Relaxed structures: Al0.0625Ga0.9375As0.5P0.5/Al0.1875Ga0.8125As0.75P0.25 on In0.125Ga0.875P(110)

Each layer is strained to the substrate's lattice, and an alloy is one quasirandom cell.

Bulk Al0.0625Ga0.9375As0.5P0.5, strained in its (110) plane (1 Al, 8 As, 15 Ga and 8 P atoms), relaxed in r2SCAN+rVV10:
32
Lattice="7.7655 0 0 0 10.982 0 0 0 7.8783" pbc="T T T"
Al 7.714 0.01 1.036
Ga 3.929 0.053 0.987
P 1.957 4.089 1
P 5.81 4.088 0.998
Ga 3.886 5.446 1.034
Ga 7.764 5.399 0.988
As 1.953 9.629 1.001
P 5.807 9.628 1.002
P 3.896 1.391 2.94
P 7.75 1.396 2.939
Ga 1.945 2.707 2.906
P 3.9 6.832 2.939
As 7.752 6.835 2.94
Ga 5.774 8.24 2.904
Ga 5.819 2.753 2.953
Ga 1.996 8.192 2.952
Ga 3.887 0.103 4.923
Ga 7.764 0.056 4.87
As 1.956 4.091 4.911
P 5.806 4.09 4.909
Ga 7.714 5.447 4.923
Ga 3.932 5.495 4.872
As 1.958 9.627 4.908
As 5.81 9.625 4.91
P 3.899 1.392 6.908
As 7.751 1.388 6.907
Ga 1.991 2.751 6.943
Ga 5.776 2.798 6.893
As 3.898 6.831 6.906
As 7.75 6.835 6.91
Ga 1.945 8.242 6.895
Ga 5.82 8.289 6.946

Bulk Al0.1875Ga0.8125As0.75P0.25, strained in its (110) plane (3 Al, 12 As, 13 Ga and 4 P atoms), relaxed in r2SCAN+rVV10:
32
Lattice="7.7655 0 0 0 10.982 0 0 0 8.0117" pbc="T T T"
Ga 0.004 0.048 0.948
Ga 3.881 5.529 0.946
Ga 3.879 0.01 0.989
As 1.935 4.107 0.982
As 5.831 4.116 0.978
Ga 0.003 5.539 0.953
As 1.932 9.583 0.978
As 5.834 9.582 0.979
As 0.013 1.37 3.011
As 3.87 1.371 3.011
Ga 5.826 2.777 3.005
As 0.009 6.835 3.011
As 3.877 6.837 3.011
Ga 5.833 8.246 3.011
Al 1.936 8.261 3.005
Al 1.939 2.824 3.054
Ga 3.887 0.001 5.02
P 1.934 4.124 5.031
As 5.83 4.115 5.03
As 1.932 9.585 5.03
As 5.833 9.58 5.03
Ga 7.761 0.039 5.061
Ga 0.036 5.504 5.054
Ga 3.846 5.495 5.062
P 0.008 1.375 7.003
As 3.871 1.378 7.004
Ga 5.866 2.721 7.009
Al 1.896 2.767 6.965
P 0.006 6.843 7.002
P 3.876 6.843 7.003
Ga 1.941 8.178 7.009
Ga 5.824 8.166 7.003

A superlattice of the two layers (8 Al, 40 As, 56 Ga and 24 P atoms), relaxed in r2SCAN:
128
Lattice="7.7655 0 0 0 10.982 0 0 0 31.78" pbc="T T T"
P 1.942 4.108 0.95
Ga 0 5.442 0.925
Al 7.716 0.016 0.959
P 5.825 4.108 0.981
Ga 3.884 5.46 0.955
As 1.933 9.593 0.978
P 5.825 9.588 0.954
Ga 3.924 10.963 1.018
P 3.897 1.384 2.92
P 7.746 1.386 2.881
Ga 1.941 2.704 2.853
Ga 5.82 2.755 2.923
P 3.902 6.826 2.887
As 7.749 6.829 2.913
Ga 1.989 8.18 2.936
Ga 5.781 8.236 2.878
Ga 7.763 0.053 4.823
Ga 3.929 5.488 4.824
Ga 3.885 0.107 4.905
As 1.956 4.078 4.867
P 5.802 4.08 4.883
Ga 7.712 5.432 4.887
As 1.959 9.627 4.881
As 5.805 9.626 4.877
P 3.897 1.388 6.889
As 7.75 1.379 6.866
Ga 1.988 2.746 6.905
Ga 5.777 2.79 6.864
As 3.895 6.826 6.862
As 7.748 6.828 6.873
Ga 1.942 8.238 6.865
Ga 5.817 8.284 6.908
Ga 3.926 0.045 8.838
P 1.954 4.086 8.839
P 5.81 4.087 8.839
Ga 7.763 5.399 8.836
P 5.806 9.621 8.843
Al 7.713 0.004 8.878
Ga 3.884 5.442 8.872
As 1.95 9.621 8.853
Ga 1.942 2.703 10.745
Ga 5.774 8.233 10.744
P 3.895 1.39 10.784
P 7.747 1.392 10.781
Ga 5.817 2.753 10.79
P 3.9 6.824 10.783
As 7.751 6.827 10.796
Ga 1.995 8.182 10.803
Ga 0 0.044 12.71
P 5.806 4.087 12.746
Ga 3.929 5.491 12.723
As 5.808 9.624 12.742
Ga 3.885 0.096 12.759
As 1.957 4.086 12.751
Ga 7.717 5.439 12.785
As 1.959 9.624 12.753
P 3.894 1.381 14.741
As 7.757 1.378 14.746
Ga 5.778 2.769 14.705
Ga 1.99 2.733 14.769
As 3.892 6.847 14.75
As 7.758 6.848 14.764
Ga 1.944 8.259 14.751
Ga 5.824 8.278 14.764
Ga 3.887 0.081 16.714
As 5.817 4.093 16.749
Ga 0.002 0.045 16.781
As 1.952 4.091 16.79
Ga 0.001 5.496 16.773
Ga 3.885 5.518 16.787
As 1.955 9.621 16.757
As 5.817 9.621 16.784
As 0.018 1.379 18.827
As 3.868 1.377 18.785
Ga 5.825 2.77 18.789
As 0.014 6.843 18.796
As 3.873 6.844 18.826
Ga 5.828 8.248 18.795
Al 1.943 8.276 18.777
Al 1.944 2.826 18.865
P 1.933 4.136 20.833
As 5.833 4.124 20.81
Ga 0.037 5.521 20.847
As 1.929 9.586 20.813
As 5.837 9.58 20.82
Ga 3.888 10.979 20.791
Ga 7.761 0.043 20.865
Ga 3.847 5.5 20.87
P 0.008 1.383 22.801
As 3.873 1.38 22.779
Ga 5.865 2.73 22.794
Al 1.898 2.772 22.76
P 3.879 6.85 22.804
P 0.007 6.851 22.795
Ga 1.944 8.184 22.796
Ga 5.825 8.174 22.799
Ga 3.88 0.019 24.786
Ga 0.007 0.054 24.752
As 1.938 4.109 24.79
As 5.831 4.119 24.782
Ga 0.005 5.54 24.751
Ga 3.881 5.533 24.755
As 1.934 9.591 24.774
As 5.835 9.591 24.785
As 0.016 1.372 26.814
As 3.869 1.373 26.814
Ga 5.827 2.775 26.811
As 0.013 6.844 26.801
As 3.876 6.846 26.813
Al 1.938 8.272 26.802
Ga 5.834 8.252 26.816
Al 1.94 2.826 26.862
Ga 3.89 0.006 28.827
P 1.934 4.127 28.837
As 5.831 4.117 28.835
Ga 0.034 5.511 28.838
As 1.931 9.587 28.832
As 5.835 9.58 28.843
Ga 7.76 0.05 28.866
Ga 3.849 5.498 28.856
P 0.002 1.387 30.811
As 3.874 1.385 30.816
Ga 5.859 2.75 30.839
Al 1.899 2.785 30.785
P 0 6.828 30.795
P 3.883 6.825 30.806
Ga 1.945 8.161 30.803
Ga 5.821 8.178 30.832
